Relaxed structures: F-43m InSb(110) on P-4m2 HgCdTe2(100) [zincblende (110)]

1 cell of InSb(110) on 1 of HgCdTe2(100), with [1-10] along [010]; the film is strained by +0.4% and −0.1% in the plane and −0.1% along its normal. The learned potential PET-MAD placed the film on the substrate, for up to three pairs of terminations. DFT then relaxed up to 6 Å on each side of the interface, with the rest of the substrate held and the rest of the film rigid, and the same atoms of each slab alone.

The interface (5 Cd, 5 Hg, 10 In, 10 Sb and 10 Te atoms), relaxed in r2SCAN+rVV10:
40
Lattice="4.6089 0 0 0 6.5552 0 0 0 57.6" pbc="T T F"
Te 2.302 4.779 6.686
Hg 4.608 6.106 7.485
Cd 2.307 3.359 9.127
Te 0.002 1.704 9.229
Hg 0 0 11.509
Te 2.304 4.909 11.509
Te 0 1.646 13.813
Cd 2.304 3.278 13.813
Hg 0 0 16.118
Te 2.304 4.909 16.118
Te 0 1.646 18.422
Cd 2.304 3.278 18.422
Hg 0 0 20.727
Te 2.304 4.909 20.727
Te 0 1.646 23.031
Cd 2.304 3.278 23.031
Te 2.297 4.901 25.33
Hg 4.601 6.53 25.318
Te 4.6 1.677 27.616
Cd 2.296 3.345 27.707
Sb 2.29 5.051 29.9
In 4.594 0.101 30.014
Sb 4.593 1.836 32.238
In 2.288 3.474 32.229
In 4.59 0.182 34.538
Sb 2.286 5.098 34.538
Sb 4.59 1.821 36.843
In 2.286 3.46 36.843
In 4.59 0.182 39.148
Sb 2.286 5.098 39.148
Sb 4.59 1.821 41.453
In 2.286 3.46 41.453
In 4.59 0.182 43.758
Sb 2.286 5.098 43.758
Sb 4.59 1.821 46.063
In 2.286 3.46 46.063
Sb 2.291 5.146 48.335
In 4.597 0.236 48.427
In 2.282 2.985 50.1
Sb 4.587 1.619 50.923

The strained slab of F-43m InSb(110) alone (10 In and 10 Sb atoms), relaxed in r2SCAN+rVV10:
20
Lattice="4.6089 0 0 0 6.5552 0 0 0 34.56" pbc="T T F"
Sb 2.277 4.884 6.639
In 4.581 6.26 7.469
In 2.281 3.519 9.137
Sb 4.585 1.865 9.246
In 4.584 0.174 11.518
Sb 2.28 5.09 11.518
Sb 4.584 1.813 13.822
In 2.28 3.451 13.822
In 4.584 0.174 16.128
Sb 2.28 5.09 16.128
Sb 4.584 1.813 18.433
In 2.28 3.451 18.433
In 4.584 0.174 20.737
Sb 2.28 5.09 20.737
Sb 4.584 1.813 23.042
In 2.28 3.451 23.042
Sb 2.284 5.138 25.315
In 4.591 0.228 25.407
In 2.276 2.976 27.08
Sb 4.581 1.611 27.903

The interface (5 Cd, 5 Hg, 10 In, 10 Sb and 10 Te atoms), relaxed in r2SCAN+rVV10:
40
Lattice="4.6089 0 0 0 6.5552 0 0 0 57.6" pbc="T T F"
Te 0.003 1.51 6.676
Cd 2.307 2.846 7.496
Hg 0.003 0.12 9.099
Te 2.305 4.975 9.267
Te 0 1.646 11.521
Cd 2.304 3.278 11.521
Hg 0 0 13.826
Te 2.304 4.909 13.826
Te 0 1.646 16.13
Cd 2.304 3.278 16.13
Hg 0 0 18.435
Te 2.304 4.909 18.435
Te 0 1.646 20.739
Cd 2.304 3.278 20.739
Hg 0 0 23.044
Te 2.304 4.909 23.044
Cd 2.307 3.254 25.319
Te 0.001 1.638 25.357
Te 2.28 4.981 27.6
Hg 4.581 0.15 27.805
Sb 4.586 1.827 29.968
In 2.282 3.434 29.974
Sb 2.276 5.122 32.237
In 4.582 0.201 32.253
Sb 4.574 1.844 34.539
In 2.27 3.483 34.539
In 4.574 0.205 36.844
Sb 2.27 5.122 36.844
Sb 4.574 1.844 39.149
In 2.27 3.483 39.149
In 4.574 0.205 41.454
Sb 2.27 5.122 41.454
Sb 4.574 1.844 43.759
In 2.27 3.483 43.759
In 4.574 0.205 46.064
Sb 2.27 5.122 46.064
Sb 4.579 1.892 48.336
In 2.277 3.537 48.428
In 4.571 6.285 50.101
Sb 2.266 4.92 50.924
